Relaxed structures: Pm-3m HfIr3(100) on F-43m InAs(100)

5 cells of HfIr3(100) on 4 of InAs(100), with [02-1] along [01-1]; the film is strained by −1.9% and −1.9% in the plane and +1.6% along its normal. The learned potential PET-MAD placed the film on the substrate, for up to three pairs of terminations. DFT then relaxed up to 6 Å on each side of the interface, with the rest of the substrate held and the rest of the film rigid, and the same atoms of each slab alone.

The interface (32 As, 15 Hf, 32 In and 45 Ir atoms), relaxed in r2SCAN+rVV10:
124
Lattice="0 8.6093 0 -8.6093 0 0 0 0 48" pbc="T T F"
In -4.298 4.301 7.218
In -8.603 8.605 7.218
As -6.111 0.003 7.343
As -2.489 0.003 7.343
As -6.793 4.307 7.343
As -1.806 4.308 7.343
In -6.456 2.156 8.944
In -2.152 2.154 8.942
In -6.457 6.458 8.942
In -2.151 6.461 8.944
As 0 2.145 10.478
As -4.304 2.159 10.48
As -4.305 6.45 10.478
As 0 6.464 10.48
In -4.305 0 11.988
In 0 0 11.988
In -4.305 4.305 11.988
In 0 4.305 11.988
As -6.457 0 13.51
As -2.152 0 13.51
As -6.457 4.305 13.51
As -2.152 4.305 13.51
In -6.457 2.152 15.032
In -2.152 2.152 15.032
In -6.457 6.457 15.032
In -2.152 6.457 15.032
As -4.305 2.152 16.554
As 0 2.152 16.554
As -4.305 6.457 16.554
As 0 6.457 16.554
In -4.305 0 18.076
In 0 0 18.076
In -4.305 4.305 18.076
In 0 4.305 18.076
As -6.457 0 19.598
As -2.152 0 19.598
As -6.457 4.305 19.598
As -2.152 4.305 19.598
In -6.457 2.152 21.12
In -2.152 2.152 21.12
In -6.457 6.457 21.12
In -2.152 6.457 21.12
As -4.305 2.152 22.642
As 0 2.152 22.642
As -4.305 6.457 22.642
As 0 6.457 22.642
In -4.305 0 24.164
In 0 0 24.164
In -4.305 4.305 24.164
In 0 4.305 24.164
As -2.116 0.029 25.689
As -2.177 4.221 25.652
As -6.434 4.392 25.747
As -6.478 8.596 25.667
In -2.082 6.426 27.09
In -6.492 2.176 27.177
In -2.229 2.141 27.329
In -6.387 6.548 27.392
In -4.505 1.098 28.831
As 0.001 2.574 28.798
As -4.088 6.862 28.773
In -0.171 5.432 28.879
As -7.961 8.221 29.296
As -3.661 3.888 29.385
Ir -2.755 2.062 30.847
Ir -5.39 2.943 30.843
Ir -4.578 5.587 30.85
Ir -1.089 7.254 30.842
Ir -6.213 0.374 30.88
Ir -0.213 1.269 30.854
Ir -7.895 3.807 30.879
Ir -1.917 4.678 30.887
Ir -7.065 6.385 30.851
Ir -3.612 8.117 30.863
Ir -4.48 1.247 32.817
Ir -1.052 2.982 32.816
Hf -3.653 3.799 32.849
Ir -6.227 4.671 32.819
Ir -2.794 6.386 32.815
Ir -7.949 8.105 32.803
Hf -1.911 0.363 32.88
Hf -7.096 2.065 32.869
Hf -0.181 5.564 32.859
Hf -5.359 7.295 32.869
Ir -6.224 0.373 34.84
Ir -0.199 1.236 34.84
Ir -2.777 2.098 34.843
Ir -5.361 2.959 34.841
Ir -7.949 3.816 34.846
Ir -1.922 4.675 34.84
Ir -4.495 5.541 34.846
Ir -7.081 6.392 34.845
Ir -1.057 7.258 34.837
Ir -3.639 8.122 34.845
Hf -1.92 0.373 36.823
Hf -7.086 2.095 36.823
Hf -3.642 3.817 36.823
Hf -0.198 5.538 36.823
Hf -5.364 7.26 36.823
Ir -4.502 1.232 36.861
Ir -1.058 2.954 36.861
Ir -6.223 4.676 36.861
Ir -2.78 6.398 36.861
Ir -7.945 8.12 36.861
Ir -6.219 0.371 38.852
Ir -0.195 1.231 38.851
Ir -2.775 2.093 38.852
Ir -5.361 2.953 38.851
Ir -7.941 3.815 38.852
Ir -1.917 4.675 38.851
Ir -4.497 5.536 38.852
Ir -7.082 6.397 38.851
Ir -1.053 7.258 38.852
Ir -3.639 8.119 38.851
Hf -1.919 0.371 40.818
Ir -4.498 1.23 40.795
Hf -7.084 2.093 40.818
Ir -1.055 2.952 40.795
Hf -3.64 3.815 40.818
Ir -6.22 4.674 40.795
Hf -0.197 5.537 40.818
Ir -2.777 6.395 40.795
Hf -5.362 7.259 40.818
Ir -7.942 8.117 40.795

The strained slab of Pm-3m HfIr3(100) alone (15 Hf and 45 Ir atoms), relaxed in r2SCAN+rVV10:
60
Lattice="0 8.6093 0 -8.6093 0 0 0 0 23.04" pbc="T T F"
Ir -6.221 0.357 6.553
Ir -0.194 1.218 6.553
Ir -2.777 2.079 6.553
Ir -5.36 2.94 6.553
Ir -7.943 3.8 6.553
Ir -1.916 4.662 6.553
Ir -4.499 5.523 6.553
Ir -7.082 6.384 6.553
Ir -1.055 7.245 6.553
Ir -3.638 8.106 6.553
Hf -1.916 0.357 8.479
Ir -4.499 1.218 8.472
Hf -7.082 2.079 8.479
Ir -1.055 2.94 8.472
Hf -3.638 3.801 8.479
Ir -6.221 4.662 8.472
Hf -0.194 5.523 8.479
Ir -2.777 6.384 8.472
Hf -5.36 7.245 8.479
Ir -7.943 8.106 8.472
Ir -6.221 0.357 10.489
Ir -0.194 1.218 10.489
Ir -2.777 2.079 10.489
Ir -5.36 2.94 10.489
Ir -7.943 3.801 10.489
Ir -1.916 4.662 10.489
Ir -4.499 5.523 10.489
Ir -7.082 6.384 10.489
Ir -1.056 7.245 10.489
Ir -3.638 8.105 10.489
Hf -1.917 0.358 12.465
Ir -4.499 1.218 12.503
Hf -7.083 2.08 12.465
Ir -1.055 2.94 12.503
Hf -3.639 3.802 12.465
Ir -6.221 4.662 12.503
Hf -0.196 5.524 12.465
Ir -2.777 6.383 12.503
Hf -5.361 7.246 12.465
Ir -7.943 8.105 12.503
Ir -6.216 0.356 14.494
Ir -0.192 1.217 14.493
Ir -2.772 2.078 14.494
Ir -5.358 2.938 14.493
Ir -7.938 3.8 14.494
Ir -1.914 4.66 14.493
Ir -4.494 5.522 14.494
Ir -7.08 6.382 14.493
Ir -1.05 7.244 14.494
Ir -3.636 8.104 14.493
Ir -4.496 1.215 16.438
Ir -1.052 2.937 16.438
Ir -6.218 4.659 16.438
Ir -2.774 6.381 16.438
Ir -7.94 8.103 16.438
Hf -1.916 0.356 16.46
Hf -7.082 2.078 16.46
Hf -3.638 3.8 16.46
Hf -0.194 5.522 16.46
Hf -5.36 7.244 16.46

The interface (32 As, 15 Hf, 32 In and 45 Ir atoms), relaxed in r2SCAN+rVV10:
124
Lattice="0 8.6093 0 -8.6093 0 0 0 0 50.4" pbc="T T F"
As -2.156 0.004 7.526
As -6.461 4.309 7.526
In -6.458 2.656 9.442
In -2.154 6.961 9.442
In -2.152 1.643 9.456
In -6.457 5.948 9.456
As -8.605 2.158 10.896
As -4.31 2.157 10.895
As -4.301 6.463 10.896
As -0.005 6.462 10.895
In -8.585 0.006 12.444
In -4.329 0.006 12.444
In -4.281 4.311 12.444
In -0.025 4.31 12.444
As -6.457 0 13.956
As -2.152 0 13.956
As -6.457 4.305 13.956
As -2.152 4.305 13.956
In -6.457 2.152 15.478
In -2.152 2.152 15.478
In -6.457 6.457 15.478
In -2.152 6.457 15.478
As -4.305 2.152 17
As 0 2.152 17
As -4.305 6.457 17
As 0 6.457 17
In -4.305 0 18.522
In 0 0 18.522
In -4.305 4.305 18.522
In 0 4.305 18.522
As -6.457 0 20.044
As -2.152 0 20.044
As -6.457 4.305 20.044
As -2.152 4.305 20.044
In -6.457 2.152 21.566
In -2.152 2.152 21.566
In -6.457 6.457 21.566
In -2.152 6.457 21.566
As -4.305 2.152 23.088
As 0 2.152 23.088
As -4.305 6.457 23.088
As 0 6.457 23.088
In -4.305 0 24.61
In 0 0 24.61
In -4.305 4.305 24.61
In 0 4.305 24.61
As -6.457 0 26.131
As -2.152 0 26.131
As -6.457 4.305 26.131
As -2.152 4.305 26.131
In -6.431 2.11 27.671
In -2.22 2.197 27.655
In -2.105 6.416 27.657
In -6.488 6.501 27.656
As -0.034 2.125 29.125
As -4.299 6.462 29.114
As -4.304 2.062 29.242
As -8.584 6.311 29.239
In -4.888 4.317 30.591
In -0.56 8.554 30.596
In -7.957 4.066 30.823
In -3.679 8.419 30.831
As -6.419 0.46 31.471
As -2.091 4.772 31.529
Ir -2.027 0.501 32.922
Ir -6.303 4.773 32.939
Ir -5.437 7.311 32.945
Ir -4.572 1.366 32.999
Ir -7.171 2.25 32.966
Ir -1.14 3.019 32.951
Ir -3.76 3.87 33.028
Ir -0.269 5.688 32.984
Ir -2.897 6.537 32.977
Ir -8.085 8.201 33.034
Ir -6.314 0.471 34.936
Ir -2.859 2.192 34.945
Ir -8.048 3.941 34.934
Ir -4.596 5.625 34.934
Ir -1.179 7.372 34.949
Hf -0.272 1.332 34.97
Hf -5.492 3.052 34.995
Hf -2.002 4.781 34.951
Hf -7.156 6.499 34.986
Hf -3.757 8.244 34.969
Ir -2.017 0.475 36.962
Ir -4.594 1.337 36.961
Ir -7.183 2.198 36.958
Ir -1.152 3.063 36.958
Ir -3.735 3.92 36.957
Ir -6.32 4.783 36.965
Ir -0.298 5.646 36.961
Ir -2.878 6.503 36.962
Ir -5.457 7.362 36.957
Ir -8.043 8.226 36.953
Hf -0.296 1.34 38.939
Hf -5.461 3.062 38.939
Hf -2.018 4.784 38.939
Hf -7.183 6.505 38.939
Hf -3.739 8.227 38.939
Ir -6.321 0.477 38.978
Ir -2.877 2.199 38.978
Ir -8.043 3.921 38.978
Ir -4.599 5.643 38.978
Ir -1.155 7.365 38.978
Ir -2.014 0.476 40.967
Ir -4.594 1.338 40.968
Ir -7.18 2.198 40.967
Ir -1.151 3.06 40.968
Ir -3.736 3.92 40.967
Ir -6.316 4.782 40.968
Ir -0.292 5.642 40.967
Ir -2.873 6.503 40.968
Ir -5.458 7.364 40.967
Ir -8.038 8.225 40.968
Ir -6.318 0.475 42.912
Hf -0.294 1.338 42.934
Ir -2.874 2.197 42.912
Hf -5.46 3.06 42.934
Ir -8.04 3.919 42.912
Hf -2.016 4.782 42.934
Ir -4.596 5.641 42.912
Hf -7.182 6.504 42.934
Ir -1.152 7.362 42.912
Hf -3.738 8.226 42.934

The interface (32 As, 15 Hf, 32 In and 45 Ir atoms), relaxed in r2SCAN+rVV10:
124
Lattice="0 8.6093 0 -8.6093 0 0 0 0 50.4" pbc="T T F"
As -2.156 0.004 7.412
As -6.461 4.309 7.412
In -2.152 1.643 9.343
In -6.458 2.656 9.328
In -6.457 5.948 9.343
In -2.154 6.961 9.328
As -8.605 2.158 10.782
As -4.31 2.157 10.781
As -4.301 6.463 10.782
As -0.005 6.462 10.781
In -8.585 0.006 12.33
In -4.329 0.006 12.33
In -4.281 4.311 12.33
In -0.025 4.31 12.33
As -6.457 0 13.842
As -2.152 0 13.842
As -6.457 4.305 13.842
As -2.152 4.305 13.842
In -6.457 2.152 15.364
In -2.152 2.152 15.364
In -6.457 6.457 15.364
In -2.152 6.457 15.364
As -4.305 2.152 16.886
As 0 2.152 16.886
As -4.305 6.457 16.886
As 0 6.457 16.886
In -4.305 0 18.408
In 0 0 18.408
In -4.305 4.305 18.408
In 0 4.305 18.408
As -6.457 0 19.93
As -2.152 0 19.93
As -6.457 4.305 19.93
As -2.152 4.305 19.93
In -6.457 2.152 21.452
In -2.152 2.152 21.452
In -6.457 6.457 21.452
In -2.152 6.457 21.452
As -4.305 2.152 22.974
As 0 2.152 22.974
As -4.305 6.457 22.974
As 0 6.457 22.974
In -4.305 0 24.495
In 0 0 24.495
In -4.305 4.305 24.495
In 0 4.305 24.495
As -6.457 0 26.017
As -2.152 0 26.017
As -6.457 4.305 26.017
As -2.152 4.305 26.017
In -6.449 2.112 27.542
In -6.469 6.498 27.54
In -2.16 2.205 27.564
In -2.147 6.404 27.565
As -8.607 1.878 29.06
As -4.336 2.427 29.069
As -8.579 6.17 29.071
As -4.312 6.726 29.058
In -3.715 0.328 30.583
In -8.058 3.921 30.629
In -4.882 4.675 30.61
In -0.583 8.265 30.584
As -6.453 0.037 31.362
As -2.159 4.343 31.388
Ir -6.451 4.333 32.911
Ir -4.784 0.827 33.116
Hf -7.356 1.852 33.149
Ir -1.323 2.697 33.13
Ir -2.965 5.982 33.135
Hf -5.545 6.815 33.141
Ir -8.114 7.844 33.117
Hf -2.143 0.036 33.16
Hf -3.937 3.361 33.193
Hf -0.352 5.313 33.187
Ir -6.449 0.031 35.109
Ir -0.42 0.905 35.079
Ir -3.002 1.736 35.095
Ir -5.617 2.603 35.109
Ir -8.168 3.502 35.096
Ir -2.144 4.337 35.135
Ir -4.732 5.173 35.094
Ir -7.282 6.069 35.107
Ir -1.287 6.938 35.095
Ir -3.869 7.769 35.079
Hf -2.145 0.032 37.124
Ir -4.728 0.897 37.117
Hf -7.315 1.75 37.121
Ir -1.279 2.619 37.115
Hf -3.869 3.473 37.121
Ir -6.449 4.336 37.118
Hf -0.421 5.201 37.121
Ir -3.01 6.055 37.115
Hf -5.584 6.923 37.121
Ir -8.17 7.777 37.116
Ir -6.449 0.033 39.115
Ir -0.423 0.893 39.114
Ir -3.005 1.755 39.115
Ir -5.589 2.615 39.114
Ir -8.171 3.477 39.115
Ir -2.145 4.336 39.114
Ir -4.727 5.199 39.115
Ir -7.311 6.058 39.114
Ir -1.283 6.92 39.115
Ir -3.867 7.78 39.114
Hf -2.146 0.033 41.082
Ir -4.729 0.893 41.121
Hf -7.312 1.755 41.082
Ir -1.285 2.615 41.121
Hf -3.868 3.477 41.082
Ir -6.45 4.337 41.121
Hf -0.424 5.199 41.082
Ir -3.007 6.059 41.121
Hf -5.59 6.921 41.082
Ir -8.172 7.78 41.121
Ir -6.448 0.03 43.024
Ir -0.421 0.889 43.024
Ir -3.004 1.752 43.024
Ir -5.587 2.611 43.024
Ir -8.169 3.474 43.024
Ir -2.143 4.333 43.024
Ir -4.726 5.196 43.024
Ir -7.309 6.055 43.024
Ir -1.282 6.917 43.024
Ir -3.865 7.777 43.024

The strained slab of Pm-3m HfIr3(100) alone (15 Hf and 45 Ir atoms), relaxed in r2SCAN+rVV10:
60
Lattice="0 8.6093 0 -8.6093 0 0 0 0 23.04" pbc="T T F"
Hf -2.145 0.035 6.586
Ir -4.727 0.895 6.593
Hf -7.31 1.756 6.586
Ir -1.283 2.617 6.593
Hf -3.867 3.478 6.585
Ir -6.449 4.339 6.593
Hf -0.423 5.2 6.586
Ir -3.005 6.06 6.593
Hf -5.588 6.922 6.586
Ir -8.171 7.782 6.593
Ir -6.449 0.034 8.544
Ir -0.422 0.895 8.544
Ir -3.006 1.756 8.544
Ir -5.588 2.617 8.544
Ir -8.171 3.478 8.544
Ir -2.144 4.339 8.544
Ir -4.727 5.2 8.544
Ir -7.31 6.061 8.544
Ir -1.284 6.922 8.544
Ir -3.866 7.783 8.544
Ir -4.727 0.896 10.549
Ir -1.283 2.618 10.549
Ir -6.449 4.339 10.549
Ir -3.005 6.061 10.549
Ir -8.171 7.783 10.549
Hf -2.144 0.035 10.559
Hf -7.31 1.757 10.559
Hf -3.866 3.479 10.559
Hf -0.423 5.201 10.559
Hf -5.588 6.922 10.559
Ir -0.423 0.895 12.549
Ir -5.589 2.617 12.549
Ir -2.145 4.339 12.549
Ir -7.311 6.061 12.549
Ir -3.867 7.783 12.549
Ir -6.449 0.036 12.55
Ir -3.005 1.757 12.55
Ir -8.171 3.479 12.55
Ir -4.727 5.201 12.55
Ir -1.283 6.923 12.55
Hf -2.146 0.036 14.517
Hf -7.312 1.758 14.517
Hf -3.868 3.48 14.517
Hf -0.424 5.202 14.517
Hf -5.59 6.923 14.517
Ir -4.729 0.896 14.557
Ir -1.285 2.618 14.557
Ir -6.45 4.339 14.557
Ir -3.007 6.061 14.557
Ir -8.172 7.783 14.557
Ir -6.447 0.033 16.46
Ir -0.421 0.892 16.46
Ir -3.004 1.755 16.46
Ir -5.587 2.614 16.46
Ir -8.169 3.476 16.46
Ir -2.143 4.336 16.46
Ir -4.726 5.198 16.46
Ir -7.309 6.058 16.46
Ir -1.282 6.92 16.46
Ir -3.865 7.78 16.46
